Relaxed surfaces of HgCd2S3 (Imm2)

Miller indices refer to the conventional cell with roughly a = 4.2 Å, b = 12.5 Å, c = 5.9 Å. A slab's termination, or an adsorbate's site, needn't be the most stable one. Unless it was free, the lattice is the bulk crystal's, which may come from another functional.

A (010) slab (4 Cd, 2 Hg and 6 S atoms), relaxed in r2SCAN with the first 4 atoms held:
12
Lattice="4.1726 0 0 0 5.8888 0 0 0 24.7934" pbc="T T F"
S 2.086 4.429 11.341
Cd 0 5.885 11.353
S 0 1.451 13.44
Hg 2.086 2.948 13.44
S 2.086 4.334 7.053
Hg 0 5.486 7.685
Cd 2.086 2.982 9.201
S 0 1.523 9.312
S 2.086 4.477 15.511
Cd 0 0.051 15.608
Cd 2.086 2.584 17.136
S 0 1.419 17.727

A (100) slab (10 Cd, 5 Hg and 15 S atoms), relaxed in r2SCAN:
30
Lattice="5.8888 0 0 0 12.5003 0 0 0 22.7251" pbc="T T F"
S 1.427 6.25 6.993
S 1.497 2.114 7.072
S 1.497 10.387 7.072
Hg 0.387 0 7.669
Cd 0.276 4.167 7.661
Cd 0.276 8.333 7.661
Hg 2.754 6.25 9.134
Cd 2.846 2.083 9.216
Cd 2.846 10.417 9.216
S 4.31 0 9.278
S 4.302 4.176 9.303
S 4.302 8.325 9.303
Hg 5.815 0 11.363
S 1.415 2.109 11.363
Cd 5.794 4.177 11.363
S 1.395 6.25 11.363
Cd 5.794 8.323 11.363
S 1.415 10.391 11.363
S 4.31 0 13.448
S 4.302 4.176 13.422
S 4.302 8.325 13.422
Cd 2.846 2.083 13.509
Cd 2.846 10.417 13.509
Hg 2.754 6.25 13.591
Hg 0.387 0 15.056
Cd 0.276 4.167 15.064
Cd 0.276 8.333 15.064
S 1.497 2.114 15.653
S 1.427 6.25 15.732
S 1.497 10.387 15.653

A (010) slab (4 Cd, 2 Hg and 6 S atoms), relaxed in r2SCAN:
12
Lattice="4.1726 0 0 0 5.8888 0 0 0 24.8277" pbc="T T F"
S 0 1.501 7.014
Cd 2.086 2.632 7.718
Hg 0 0.087 9.091
S 2.086 4.485 9.375
S 0 1.545 11.304
Cd 2.086 3 11.486
Cd 0 0.055 13.342
S 2.086 4.489 13.523
S 0 1.54 15.452
Hg 2.086 3.031 15.737
Cd 0 5.576 17.11
S 2.086 4.445 17.814

A (132) slab (10 Cd, 5 Hg and 15 S atoms), relaxed in r2SCAN with the first 6 atoms held:
30
Lattice="7.2171 0 0 -0.0098 10.2137 0 0 0 22.7453" pbc="T T F"
Cd 3.607 0.006 11.367
S 3.588 2.55 11.373
Hg 6.009 3.406 11.375
S 6.017 5.974 11.357
Cd 1.201 6.815 11.371
S 1.202 9.359 11.388
S 1.176 9.39 7.016
S 3.544 2.59 7.09
S 5.906 5.975 7.078
Cd 3.338 0.211 7.673
Cd 5.709 3.593 7.692
Hg 0.834 7.021 7.657
Cd 2.437 3.396 9.212
Cd 4.818 6.791 9.217
Hg 0.085 10.147 9.163
S 0.046 2.518 9.306
S 2.42 5.942 9.312
S 4.838 9.338 9.32
S 0.053 2.52 13.443
S 2.446 5.947 13.42
S 4.81 9.362 13.437
Cd 2.446 3.405 13.52
Cd -0.003 10.182 13.521
Hg 4.904 6.79 13.6
Hg 3.229 0.271 15.071
Cd 5.736 3.611 15.061
Cd 0.926 7.011 15.069
S 3.555 2.641 15.663
S 5.994 5.976 15.721
S 1.096 9.394 15.666

A (001) slab (20 Cd, 10 Hg and 30 S atoms), relaxed in r2SCAN with the first 30 atoms held:
60
Lattice="8.3451 0 0 4.1726 12.5003 0 0 0 29.1102" pbc="T T F"
S 2.086 0 11.59
S 6.259 0 11.59
S 2.086 4.151 11.623
S 6.259 4.151 11.623
S 6.259 8.349 11.623
S 10.431 8.349 11.623
Hg 0 0 13.087
Hg 4.173 0 13.087
Cd 4.173 4.163 13.079
Cd 8.345 4.163 13.079
Cd 4.173 8.337 13.079
Cd 8.345 8.337 13.079
S 4.173 6.25 14.534
S 8.345 6.25 14.534
S 4.173 2.099 14.568
S 8.345 2.099 14.568
S 4.173 10.402 14.568
S 8.345 10.402 14.568
Cd 2.086 2.087 16.023
Cd 6.259 2.087 16.023
Hg 2.086 6.25 16.031
Hg 6.259 6.25 16.031
Cd 6.259 10.413 16.023
Cd 10.431 10.413 16.023
S 2.086 0 17.478
S 6.259 0 17.478
S 2.086 4.151 17.512
S 6.259 4.151 17.512
S 6.259 8.349 17.512
S 10.431 8.349 17.512
Hg 4.173 0 8.412
Cd 8.345 4.22 8.389
Cd 4.173 8.28 8.389
S 8.345 1.898 8.621
S 4.172 2.318 8.604
S 4.173 5.949 8.588
S 8.345 6.551 8.588
S 8.345 10.182 8.604
S 4.173 10.602 8.621
Cd 2.084 2.088 10.116
Cd 6.261 2.088 10.116
Hg 2.086 6.25 10.12
Hg 6.259 6.25 10.12
Cd 6.257 10.412 10.116
Cd 10.434 10.412 10.116
Hg 0 0 19.003
Hg 4.173 0 19.003
Cd 4.17 4.161 18.986
Cd 8.347 4.161 18.986
Cd 4.17 8.339 18.986
Cd 8.347 8.339 18.986
S 3.933 2.099 20.514
S 8.585 2.099 20.514
S 4.404 6.25 20.498
S 8.114 6.25 20.498
S 3.933 10.401 20.514
S 8.585 10.401 20.514
Cd 6.259 2.067 20.724
Hg 2.086 6.25 20.7
Cd 6.259 10.434 20.724
